Relaxed structures from a DFT study of one Re atom on free-standing monolayer 1T-PtSe2 with one Se vacancy in the upper face

They can include metastable forms and reference structures, such as a clean host or a free molecule. Learned potentials proposed many of the starting structures, and made any amorphous part.

A slab (Pt16ReSe31, net moment 1 μB), relaxed in r2SCAN+rVV10:
48
Lattice="14.737 0 0 -7.3685 12.7626 0 0 0 17" pbc="T T F"
Se 10.838 2.179 6.945
Se 7.304 8.298 6.943
Se 5.491 11.682 6.945
Se 0.027 2.113 7.004
Se -1.888 5.258 6.974
Se -3.762 8.504 6.974
Se -0.005 8.508 7.013
Se -5.53 11.73 7.002
Se 1.874 5.303 7.145
Se 9.118 5.266 7.076
Se 3.667 8.489 7.072
Se -1.844 11.738 7.146
Se 1.814 11.699 7.072
Se 7.271 2.107 7.194
Se 5.458 5.247 7.193
Se 3.588 2.076 7.536
Pt 12.854 1.082 8.2
Pt 7.361 10.593 8.199
Pt 11.002 4.231 8.348
Pt -1.884 7.423 8.284
Pt 9.164 7.416 8.348
Pt 9.194 1.044 8.425
Pt -0.045 4.271 8.37
Pt 5.499 7.444 8.424
Pt 1.819 7.459 8.404
Pt -3.696 10.592 8.371
Pt -0.002 10.612 8.403
Pt 3.685 10.638 8.357
Pt 7.326 4.232 8.494
Re 0.553 0.32 8.599
Pt 5.544 1 8.633
Pt 3.636 4.307 8.632
Se 11.131 0.018 9.637
Pt 2.4 1.391 9.643
Se 12.85 3.13 9.625
Se 5.579 9.634 9.636
Se 9.132 9.566 9.625
Se -0.086 6.411 9.662
Se 11.042 6.377 9.659
Se -1.862 9.487 9.662
Se 1.85 9.58 9.714
Se 9.217 3.175 9.752
Se 7.356 6.398 9.751
Se 3.651 6.489 9.82
Se 0.073 12.684 9.82
Se 5.534 3.198 9.95
Se 1.653 3.622 10.056
Se -3.411 12.389 10.057

A slab (Pt16ReSe31, net moment 1 μB), relaxed in r2SCAN+rVV10:
48
Lattice="14.737 0 0 -7.3685 12.7626 0 0 0 17" pbc="T T F"
Se -0.003 2.187 6.946
Se 3.833 2.308 6.945
Se 10.898 2.308 6.945
Se -0.003 8.532 7.016
Se -5.553 11.706 6.999
Se 5.547 11.706 7
Se -1.876 11.788 6.976
Se 1.87 11.788 6.976
Se 7.365 2.254 7.078
Se -1.856 5.362 7.075
Se 1.85 5.362 7.075
Se -3.718 8.508 7.147
Se 3.712 8.508 7.147
Se 5.553 5.431 7.196
Se 9.178 5.431 7.196
Se 7.365 8.632 7.531
Pt 1.876 1.111 8.2
Pt 12.855 1.111 8.2
Pt 5.527 1.138 8.349
Pt 9.204 1.138 8.349
Pt -0.003 10.702 8.287
Pt -0.003 4.272 8.359
Pt 3.671 4.298 8.427
Pt 11.06 4.298 8.427
Pt -1.824 7.478 8.407
Pt 1.818 7.478 8.407
Pt -3.653 10.686 8.37
Pt 3.647 10.686 8.37
Pt 7.365 4.322 8.497
Pt 5.456 7.48 8.633
Pt 9.275 7.48 8.633
Re 7.366 12.145 8.593
Se 3.649 0.089 9.625
Se 11.082 0.089 9.626
Se 1.814 3.133 9.638
Se 12.917 3.133 9.639
Pt 7.365 10.01 9.634
Se 7.365 0.032 9.662
Se -0.003 6.389 9.717
Se -1.78 9.652 9.665
Se 1.774 9.652 9.665
Se 5.505 3.212 9.754
Se 9.226 3.212 9.754
Se -3.581 6.377 9.823
Se 3.575 6.377 9.823
Se 7.365 6.391 9.951
Se -5.067 9.542 10.055
Se 5.061 9.541 10.055

A slab (Pt16ReSe31, net moment 1 μB), relaxed in r2SCAN+rVV10:
48
Lattice="14.737 0 0 -7.3685 12.7626 0 0 0 17" pbc="T T F"
Pt 6.727 10.115 6.769
Se 7.415 7.91 7.077
Se 5.178 11.957 7.085
Se -5.463 11.83 7.391
Se 0.052 2.168 7.475
Se -1.837 5.333 7.549
Se 1.871 5.331 7.545
Se -3.666 8.544 7.481
Se 0.007 8.538 7.515
Se 3.714 8.521 7.454
Se -1.838 11.733 7.544
Se 1.811 11.734 7.51
Se 7.393 2.131 7.562
Se 3.728 2.179 7.574
Se 11.061 2.183 7.551
Se 5.523 5.268 7.56
Se 9.274 5.26 7.559
Pt 3.694 10.676 8.733
Pt 13.042 1.015 8.76
Pt 1.819 1.093 8.796
Pt 0.021 4.27 8.844
Pt 5.574 7.446 8.76
Pt -1.834 7.48 8.841
Pt 1.866 7.478 8.826
Pt 9.221 7.459 8.76
Pt -3.712 10.68 8.8
Re 7.311 11.223 8.845
Pt 5.518 1.08 8.897
Pt 9.27 1.073 8.88
Pt 3.694 4.269 8.911
Pt 7.397 4.25 8.882
Pt 11.1 4.255 8.925
Pt 0.001 10.665 8.854
Se 5.63 9.718 10.023
Se 9 9.768 9.959
Se 7.399 6.425 10.13
Se 1.903 9.608 10.133
Se 3.806 12.753 10.119
Se 3.614 0.013 10.17
Se 7.396 0.019 10.193
Se -1.744 3.076 10.158
Se 1.808 3.168 10.204
Se 5.548 3.209 10.231
Se 9.244 3.191 10.229
Se 0.017 6.413 10.171
Se -3.688 6.464 10.188
Se 3.723 6.47 10.175
Se -1.874 9.603 10.165

A slab (Pt16ReSe31, net moment 3 μB), relaxed in r2SCAN+rVV10:
48
Lattice="14.737 0 0 -7.3685 12.7626 0 0 0 17" pbc="T T F"
Se 7.337 8.193 6.814
Se 3.841 2.271 6.923
Se -0.001 2.149 7.019
Se 7.439 2.125 6.998
Se 11.024 2.195 7.023
Se 9.269 5.19 6.993
Se -1.858 11.696 7.038
Se -5.512 11.776 6.965
Se 1.834 5.343 7.065
Se -1.858 5.357 7.091
Se 5.534 5.361 7.075
Se -0.029 8.525 7.077
Se 3.682 8.496 7.111
Se -3.75 8.604 7.139
Se 1.866 11.696 7.057
Se 5.578 11.659 7.096
Pt 1.894 1.117 8.233
Pt 12.958 1.027 8.328
Pt 5.571 1.109 8.314
Pt 7.398 4.248 8.339
Pt 9.186 7.362 8.266
Pt 9.257 1.075 8.369
Pt 11.083 4.249 8.426
Pt -0.005 4.269 8.379
Pt 3.685 4.275 8.384
Pt -1.881 7.491 8.41
Pt 1.81 7.458 8.408
Pt 3.696 10.63 8.415
Pt -0.023 10.656 8.39
Pt 5.475 7.419 8.479
Pt -3.741 10.75 8.452
Re 7.519 11.867 8.664
Pt 7.475 9.274 9.025
Se 3.712 0.191 9.648
Se 7.385 0.03 9.69
Se 11.122 0.017 9.704
Se -1.789 3.128 9.706
Se 1.829 3.148 9.656
Se 5.553 3.203 9.666
Se 9.218 3.184 9.706
Se -0.035 6.396 9.722
Se 7.401 6.362 9.739
Se 10.995 6.44 9.712
Se -1.887 9.635 9.732
Se 1.809 9.597 9.723
Se 3.619 6.367 9.765
Se 5.262 9.495 9.984
Se -5.655 10.622 10.186

A slab (Pt16ReSe31, net moment 5 μB), relaxed in r2SCAN+rVV10:
48
Lattice="14.737 0 0 -7.3685 12.7626 0 0 0 17" pbc="T T F"
Se 5.449 11.754 6.847
Se -0.001 2.158 6.902
Se -5.461 11.748 6.859
Se 3.756 2.198 6.961
Se 7.366 2.189 7.028
Se 10.975 2.2 6.959
Se -1.851 5.357 7.002
Se 1.847 5.356 7.002
Se -0.002 8.524 7.005
Se 7.367 8.535 7.031
Se -1.872 11.756 6.982
Se 1.866 11.757 6.98
Se 5.551 5.386 7.067
Se 9.182 5.387 7.067
Se -3.688 8.533 7.063
Se 3.685 8.533 7.06
Re 7.359 10.797 7.854
Pt 1.798 1.086 8.19
Pt 12.934 1.087 8.186
Pt 5.5 1.103 8.345
Pt 9.233 1.103 8.344
Pt -0.002 4.266 8.285
Pt 3.669 4.269 8.339
Pt 11.064 4.269 8.339
Pt -0.002 10.68 8.29
Pt 7.366 4.298 8.398
Pt -1.834 7.467 8.355
Pt 1.831 7.468 8.354
Pt 5.495 7.499 8.444
Pt 9.239 7.499 8.446
Pt -3.67 10.666 8.361
Pt 3.667 10.667 8.356
Se 7.367 0.028 9.642
Se 3.593 0.056 9.621
Se 11.14 0.056 9.618
Se -1.804 3.134 9.586
Se 1.801 3.135 9.587
Se 5.508 3.216 9.69
Se 9.225 3.216 9.689
Se -3.651 6.366 9.691
Se -0.001 6.378 9.667
Se 3.648 6.367 9.69
Se 7.366 6.437 9.747
Se -1.787 9.618 9.659
Se 1.786 9.619 9.656
Se -5.092 9.452 10.041
Se 5.091 9.455 10.036
Pt 7.37 10.139 10.153

A slab (Pt16ReSe31, net moment 1 μB), relaxed in r2SCAN+rVV10:
48
Lattice="14.737 0 0 -7.3685 12.7626 0 0 0 17" pbc="T T F"
Se 10.712 2.324 6.776
Se 7.189 2.181 6.972
Se 5.478 5.346 7.04
Se 9.074 5.447 6.972
Se 3.746 2.136 7.061
Se -3.644 8.482 7.138
Se 7.392 8.45 7.061
Se -5.494 11.68 7.122
Se -1.799 11.678 7.138
Se 0.006 2.066 7.152
Se -1.796 5.231 7.191
Se 1.783 5.31 7.153
Se 0.028 8.492 7.163
Se 3.661 8.563 7.153
Se 1.94 11.703 7.19
Se 5.583 11.724 7.152
Pt 9.088 1.156 8.251
Pt 7.316 4.285 8.315
Pt 10.911 4.314 8.25
Pt 1.84 1.011 8.424
Pt 5.517 1.049 8.446
Pt 3.684 4.238 8.408
Pt 5.54 7.453 8.408
Pt 9.219 7.46 8.446
Pt 7.413 10.663 8.424
Pt -1.81 7.402 8.468
Pt 1.853 7.438 8.495
Pt -3.646 10.613 8.452
Pt 0.053 10.629 8.468
Pt 0.025 4.152 8.56
Pt 3.786 10.665 8.56
Re 13.809 0.535 8.883
Pt 11.515 1.861 9.124
Se 7.433 0.029 9.739
Se 5.537 3.202 9.724
Se 9.209 3.191 9.714
Se 11.06 6.311 9.739
Se 7.364 6.366 9.724
Se 1.942 3.108 9.785
Se 0.018 6.336 9.826
Se 3.719 6.361 9.762
Se -1.802 9.549 9.783
Se 5.648 9.527 9.785
Se -5.519 9.604 9.771
Se 1.891 9.579 9.826
Se -3.709 12.74 9.771
Se -1.21 2.698 10.224
Se 4.426 12.462 10.223

A slab (Pt16ReSe31, net moment 3 μB), relaxed in r2SCAN+rVV10:
48
Lattice="14.737 0 0 -7.3685 12.7626 0 0 0 17" pbc="T T F"
Se 10.854 2.238 6.106
Se -1.87 5.367 6.244
Se -0.037 2.224 6.26
Se 3.705 2.248 6.255
Se 7.283 2.195 6.29
Se 1.823 5.409 6.339
Se 5.461 5.394 6.337
Se 9.14 5.377 6.292
Se 7.311 8.448 6.251
Se -3.726 8.556 6.303
Se -0.031 8.565 6.316
Se -5.56 11.756 6.315
Se -1.886 11.757 6.32
Se 1.806 11.757 6.31
Se 5.501 11.774 6.325
Se 3.654 8.589 6.359
Pt 12.764 1.321 7.497
Pt 11.03 4.275 7.494
Pt 1.816 1.138 7.611
Pt 5.472 1.125 7.64
Pt 9.149 1.141 7.583
Pt -0.061 4.306 7.559
Pt 7.33 4.314 7.632
Pt -1.881 7.484 7.61
Pt 9.184 7.468 7.635
Pt -3.722 10.682 7.639
Pt -0.037 10.695 7.639
Pt 7.342 10.675 7.627
Pt 3.618 4.322 7.668
Pt 1.792 7.504 7.671
Pt 5.483 7.51 7.679
Pt 3.661 10.749 7.663
Re 14.542 0.156 8.7
Se 11.035 0.182 8.935
Se 9.231 3.253 8.899
Se 11.056 6.344 8.918
Se -0.081 6.383 8.949
Se 9.163 9.606 8.944
Se 3.623 0.062 8.961
Se 7.327 0.066 8.96
Se 1.732 3.241 8.955
Se 5.48 3.256 8.963
Se 3.631 6.449 9.018
Se 7.338 6.432 8.977
Se -1.882 9.612 8.957
Se 1.816 9.657 8.969
Se 5.505 9.661 8.995
Se 0.048 0.281 10.894

A slab (Pt16ReSe31, net moment 3 μB), relaxed in r2SCAN+rVV10:
48
Lattice="14.737 0 0 -7.3685 12.7626 0 0 0 17" pbc="T T F"
Se -0.014 2.092 6.538
Se 3.862 2.257 6.598
Se 7.358 8.367 6.641
Se -5.517 11.685 6.584
Se 5.541 11.729 6.64
Se 7.371 2.185 6.744
Se -1.909 5.324 6.685
Se 1.843 5.358 6.72
Se 5.503 5.363 6.734
Se 9.153 5.372 6.749
Se -3.706 8.52 6.711
Se -0.006 8.534 6.713
Se -1.837 11.736 6.704
Se 1.823 11.762 6.739
Se 11.027 2.194 6.808
Se 3.653 8.544 6.752
Pt 1.916 1.134 7.79
Pt 7.358 10.608 7.909
Pt 5.529 1.102 8.043
Pt -0.155 4.162 7.955
Pt 3.651 4.289 8.047
Pt 11.015 4.33 8.017
Pt -1.856 7.457 8.018
Pt -3.7 10.667 8.002
Pt -0.013 10.665 8.046
Pt 3.699 10.728 8.031
Pt 9.165 1.104 8.091
Pt 7.357 4.301 8.08
Pt 1.809 7.462 8.069
Pt 5.502 7.475 8.061
Pt 9.2 7.472 8.073
Re 14.323 0.324 8.28
Pt 12.443 1.996 8.776
Se 1.774 3.142 9.247
Se 3.608 0.062 9.268
Se -0.06 6.278 9.301
Se -5.568 9.647 9.321
Se -1.872 9.598 9.345
Se 5.56 9.642 9.329
Se 7.335 0.012 9.405
Se 11.005 0.092 9.428
Se 5.495 3.227 9.378
Se 9.22 3.248 9.422
Se -3.658 6.396 9.389
Se 3.646 6.412 9.407
Se 7.342 6.43 9.404
Se 1.853 9.63 9.365
Se 14.084 1.063 10.462

A slab (Pt16ReSe31, net moment 3 μB), relaxed in r2SCAN+rVV10:
48
Lattice="14.737 0 0 -7.3685 12.7626 0 0 0 17" pbc="T T F"
Se -0.407 2.213 6.741
Pt 1.883 1.558 6.785
Se 4.157 2.245 6.855
Se 5.383 11.604 7.009
Se -5.604 11.833 7.06
Se 7.487 2.122 7.173
Se 11.002 2.092 7.16
Se 1.856 5.187 7.16
Se 9.233 5.236 7.191
Se -1.864 5.332 7.224
Se 3.673 8.406 7.226
Se 1.79 11.637 7.214
Se 5.54 5.331 7.286
Se -0.031 8.445 7.254
Se -1.85 11.628 7.263
Se 7.415 8.56 7.402
Se -3.769 8.641 7.454
Pt 12.891 0.915 8.315
Pt -0.023 4.097 8.407
Pt 9.253 1.012 8.542
Pt 5.64 1.055 8.494
Pt 3.707 4.126 8.489
Pt 7.41 4.245 8.549
Pt 11.07 4.183 8.528
Pt 1.825 7.324 8.524
Pt 3.643 10.557 8.488
Pt 7.228 10.901 8.469
Pt -1.872 7.42 8.608
Pt 5.529 7.436 8.618
Pt 9.21 7.416 8.635
Pt -0.019 10.569 8.583
Pt -3.726 10.81 8.738
Re 1.778 0.322 9.102
Se 1.759 2.829 9.737
Se 12.941 2.989 9.745
Se 5.572 3.15 9.835
Se 0.005 6.202 9.829
Se 5.513 9.647 9.848
Se 3.788 12.677 9.8
Se 9.243 3.14 9.869
Se 3.64 6.242 9.867
Se 11.04 6.306 9.905
Se 7.381 6.356 9.934
Se 1.833 9.461 9.866
Se 0.045 12.713 9.895
Se -1.854 9.546 9.961
Se 3.982 0.125 10.085
Se -5.805 10.865 10.259

A slab (Pt16ReSe31, net moment 1 μB), relaxed in r2SCAN+rVV10:
48
Lattice="14.737 0 0 -7.3685 12.7626 0 0 0 17" pbc="T T F"
Se 7.367 8.387 7.143
Se -5.495 11.664 7.102
Se 5.491 11.664 7.102
Se -0.002 2.103 7.15
Se 3.726 2.119 7.195
Se 7.367 2.088 7.238
Se 11.007 2.119 7.195
Se -1.851 5.28 7.227
Se 1.847 5.28 7.227
Se 5.524 5.276 7.244
Se 9.209 5.276 7.244
Se -3.689 8.462 7.224
Se -0.002 8.466 7.226
Se 3.685 8.462 7.224
Se -1.846 11.661 7.221
Se 1.842 11.661 7.221
Pt 1.839 1.025 8.439
Pt 12.894 1.025 8.439
Re 7.367 10.584 8.445
Pt -0.002 4.207 8.526
Pt -3.695 10.597 8.525
Pt -0.002 10.597 8.548
Pt 3.691 10.597 8.525
Pt 5.513 1.022 8.556
Pt 9.22 1.022 8.556
Pt 3.676 4.21 8.566
Pt 7.366 4.212 8.564
Pt 11.057 4.21 8.566
Pt -1.846 7.405 8.554
Pt 1.842 7.405 8.554
Pt 5.528 7.41 8.557
Pt 9.205 7.41 8.558
Se 1.81 3.096 9.844
Se 12.923 3.096 9.844
Pt 7.367 12.634 9.81
Se -3.75 12.724 9.835
Se 3.746 12.724 9.835
Se 5.52 3.145 9.89
Se 9.213 3.145 9.89
Se -0.002 6.332 9.878
Se 3.683 6.347 9.887
Se 7.366 6.347 9.888
Se 11.05 6.347 9.887
Se -1.856 9.541 9.87
Se 1.852 9.541 9.87
Se 5.529 9.565 9.898
Se 9.204 9.565 9.898
Se -0.002 12.72 9.88

A slab (Pt16ReSe31, net moment 1 μB), relaxed in r2SCAN+rVV10:
48
Lattice="14.737 0 0 -7.3685 12.7626 0 0 0 17" pbc="T T F"
Se -0.026 2.153 7.145
Se 3.773 2.208 7.125
Se 10.912 2.208 7.125
Se 7.342 8.39 7.125
Se -5.542 11.707 7.144
Se 5.49 11.708 7.145
Se 7.343 2.137 7.224
Se -1.875 5.333 7.203
Se 1.823 5.333 7.203
Se 5.497 5.334 7.224
Se 9.188 5.334 7.224
Se -3.713 8.516 7.203
Se -0.026 8.523 7.198
Se 3.661 8.516 7.203
Se -1.864 11.719 7.203
Se 1.812 11.719 7.203
Pt 1.838 1.09 8.44
Pt 12.847 1.09 8.441
Pt 7.342 10.625 8.44
Pt 5.501 1.079 8.539
Pt 9.183 1.079 8.539
Pt -0.026 4.267 8.509
Pt 3.66 4.269 8.539
Pt 7.342 4.268 8.537
Pt 11.025 4.269 8.539
Pt -1.869 7.459 8.529
Pt 1.816 7.459 8.529
Pt 5.501 7.457 8.539
Pt 9.184 7.457 8.539
Pt -3.712 10.65 8.508
Pt -0.026 10.65 8.529
Pt 3.659 10.65 8.509
Re 14.711 0.014 9.709
Se 3.615 0.015 9.831
Se 11.07 0.015 9.832
Se 1.795 3.167 9.831
Se 12.89 3.167 9.832
Se -0.026 6.387 9.85
Se -1.876 9.591 9.849
Se 1.824 9.591 9.85
Se 5.523 9.623 9.831
Se 9.162 9.623 9.831
Se 7.342 0.003 9.875
Se 5.498 3.204 9.866
Se 9.186 3.204 9.866
Se 3.649 6.401 9.875
Se 7.342 6.398 9.866
Se 11.036 6.401 9.875

A slab (Pt16ReSe31, net moment 3 μB), relaxed in r2SCAN+rVV10:
48
Lattice="14.737 0 0 -7.3685 12.7626 0 0 0 17" pbc="T T F"
Re 2.165 1.29 6.682
Se 4.202 2.419 7.108
Se -0.061 2.063 7.644
Se 7.433 2.129 7.622
Se 10.945 2.147 7.633
Se 1.802 5.3 7.589
Se 5.562 5.37 7.617
Se 7.33 8.388 7.617
Se -0.032 8.493 7.647
Se -5.611 11.699 7.648
Se -1.874 11.677 7.596
Se 5.455 11.666 7.643
Se -1.871 5.298 7.655
Se 9.209 5.32 7.651
Se -3.718 8.501 7.656
Se 3.651 8.484 7.663
Se 1.806 11.685 7.667
Pt 3.684 4.238 8.847
Pt 12.825 0.992 8.92
Pt 5.512 1.071 8.857
Pt -0.009 4.227 8.948
Pt -3.715 10.647 8.95
Pt 7.267 10.625 8.915
Pt 9.197 1.043 9.009
Pt 11.048 4.221 8.996
Pt 7.371 4.255 8.958
Pt -1.875 7.43 8.981
Pt 1.804 7.413 8.968
Pt 5.498 7.437 9.002
Pt 9.176 7.463 8.994
Pt -0.047 10.621 8.97
Pt 3.631 10.604 8.991
Pt 1.66 0.962 9.202
Se 3.649 0.038 10.248
Se 5.493 3.175 10.203
Se 1.852 3.148 10.251
Se 12.906 3.107 10.29
Se 9.19 3.182 10.318
Se -0.03 6.323 10.276
Se 3.632 6.308 10.278
Se 7.348 6.369 10.314
Se 11.025 6.37 10.311
Se 1.784 9.539 10.311
Se -1.908 9.577 10.279
Se 5.51 9.597 10.302
Se 9.135 9.629 10.281
Se 3.696 12.727 10.316
Se -0.079 12.753 10.287

A slab (Pt16ReSe31, net moment 1 μB), relaxed in r2SCAN+rVV10:
48
Lattice="14.737 0 0 -7.3685 12.7626 0 0 0 17" pbc="T T F"
Se 7.361 8.044 5.814
Pt 7.365 8.454 8.011
Se -0.001 2.216 8.466
Se 3.736 2.239 8.497
Se 7.367 2.205 8.539
Se 10.998 2.239 8.496
Se -1.858 5.412 8.496
Se 1.854 5.412 8.496
Se 5.539 5.409 8.538
Se 9.194 5.411 8.539
Se -3.726 8.593 8.495
Se -0.001 8.598 8.502
Se 3.722 8.592 8.494
Se -5.622 11.758 8.499
Se -1.875 11.781 8.53
Se 1.873 11.781 8.53
Se 5.619 11.758 8.499
Re 7.368 10.247 9.476
Pt 1.775 1.146 9.771
Pt 12.959 1.145 9.77
Pt -0.002 4.348 9.797
Pt 3.679 4.335 9.847
Pt 11.055 4.335 9.846
Pt -1.862 7.542 9.816
Pt 1.859 7.542 9.816
Pt 5.552 7.531 9.84
Pt 9.182 7.533 9.841
Pt -3.735 10.724 9.823
Pt -0.001 10.725 9.833
Pt 3.733 10.723 9.823
Pt 5.488 1.138 9.866
Pt 9.246 1.138 9.866
Pt 7.367 4.328 9.867
Se -1.802 3.224 11.116
Se 1.798 3.225 11.117
Se -0.001 6.473 11.149
Se -1.875 9.67 11.138
Se 1.873 9.67 11.138
Se 3.582 0.087 11.151
Se 7.367 0.082 11.174
Se 11.152 0.086 11.151
Se 5.512 3.267 11.186
Se 9.222 3.267 11.186
Se -3.688 6.478 11.154
Se 3.686 6.479 11.153
Se 7.367 6.476 11.159
Se 5.622 9.721 11.153
Se 9.114 9.722 11.155

A slab (Pt16ReSe31, net moment 3 μB), relaxed in r2SCAN+rVV10:
48
Lattice="14.737 0 0 -7.3685 12.7626 0 0 0 17" pbc="T T F"
Se 10.861 2.196 6.943
Se 7.327 8.316 6.943
Se 5.514 11.698 6.943
Se 0.048 2.13 7.002
Se -1.864 5.274 6.974
Se -3.738 8.52 6.974
Se 0.018 8.524 7.013
Se -5.505 11.748 7.002
Se 1.896 5.318 7.146
Se 9.141 5.283 7.076
Se 3.691 8.504 7.071
Se 1.837 11.715 7.071
Se -1.819 11.754 7.146
Se 7.294 2.123 7.193
Se 5.481 5.263 7.193
Se 3.612 2.091 7.535
Pt 12.876 1.099 8.198
Pt 7.385 10.61 8.198
Pt 11.025 4.248 8.347
Pt -1.861 7.44 8.284
Pt 9.187 7.433 8.348
Pt 9.217 1.061 8.423
Pt -0.022 4.286 8.371
Pt 1.842 7.475 8.404
Pt 5.522 7.46 8.424
Pt -3.672 10.609 8.371
Pt 0.021 10.629 8.404
Pt 3.708 10.654 8.355
Pt 7.349 4.248 8.493
Re 0.575 0.338 8.598
Pt 5.568 1.016 8.632
Pt 3.659 4.322 8.633
Se 11.154 0.035 9.635
Pt 2.424 1.405 9.643
Se 12.872 3.146 9.625
Se 9.156 9.583 9.625
Se 5.602 9.65 9.635
Se -3.672 6.394 9.659
Se -0.062 6.427 9.663
Se -1.839 9.503 9.662
Se 1.874 9.596 9.713
Se 9.24 3.192 9.75
Se 7.379 6.414 9.751
Se 3.675 6.505 9.82
Se 0.098 12.701 9.819
Se 5.558 3.214 9.949
Se 1.676 3.636 10.057
Se -3.386 12.405 10.057

A slab (Pt16Se31), relaxed in r2SCAN+rVV10:
47
Lattice="14.737 0 0 -7.3685 12.7626 0 0 0 17" pbc="T T F"
Se -0.035 2.163 7.13
Se -5.567 11.746 7.128
Se 5.498 11.746 7.13
Se 3.677 2.186 7.187
Se 7.335 2.185 7.216
Se 10.991 2.186 7.188
Se -1.883 5.354 7.182
Se 1.815 5.354 7.181
Se 5.505 5.354 7.216
Se 9.164 5.353 7.216
Se -3.728 8.548 7.18
Se 3.659 8.549 7.181
Se 7.334 8.52 7.186
Se -0.034 8.551 7.18
Se -1.878 11.752 7.18
Se 1.811 11.752 7.181
Pt 1.775 1.087 8.419
Pt 12.893 1.088 8.421
Pt 7.335 10.716 8.418
Pt 5.469 1.104 8.528
Pt 9.199 1.104 8.529
Pt -0.034 4.283 8.486
Pt 3.636 4.278 8.528
Pt 11.032 4.279 8.529
Pt -1.879 7.486 8.504
Pt 1.811 7.486 8.504
Pt 5.502 7.509 8.528
Pt 9.167 7.509 8.528
Pt -3.73 10.685 8.483
Pt -0.034 10.682 8.503
Pt 3.662 10.686 8.485
Pt 7.334 4.297 8.558
Se 3.573 0.041 9.808
Se 7.334 0.043 9.836
Se 11.095 0.041 9.811
Se 1.768 3.168 9.809
Se 12.901 3.168 9.811
Se -0.034 6.416 9.825
Se 3.65 6.424 9.836
Se 11.018 6.425 9.836
Se -1.884 9.62 9.823
Se 1.815 9.619 9.825
Se 5.529 9.683 9.809
Se 9.14 9.683 9.808
Se 5.479 3.226 9.871
Se 9.189 3.227 9.872
Se 7.334 6.439 9.871
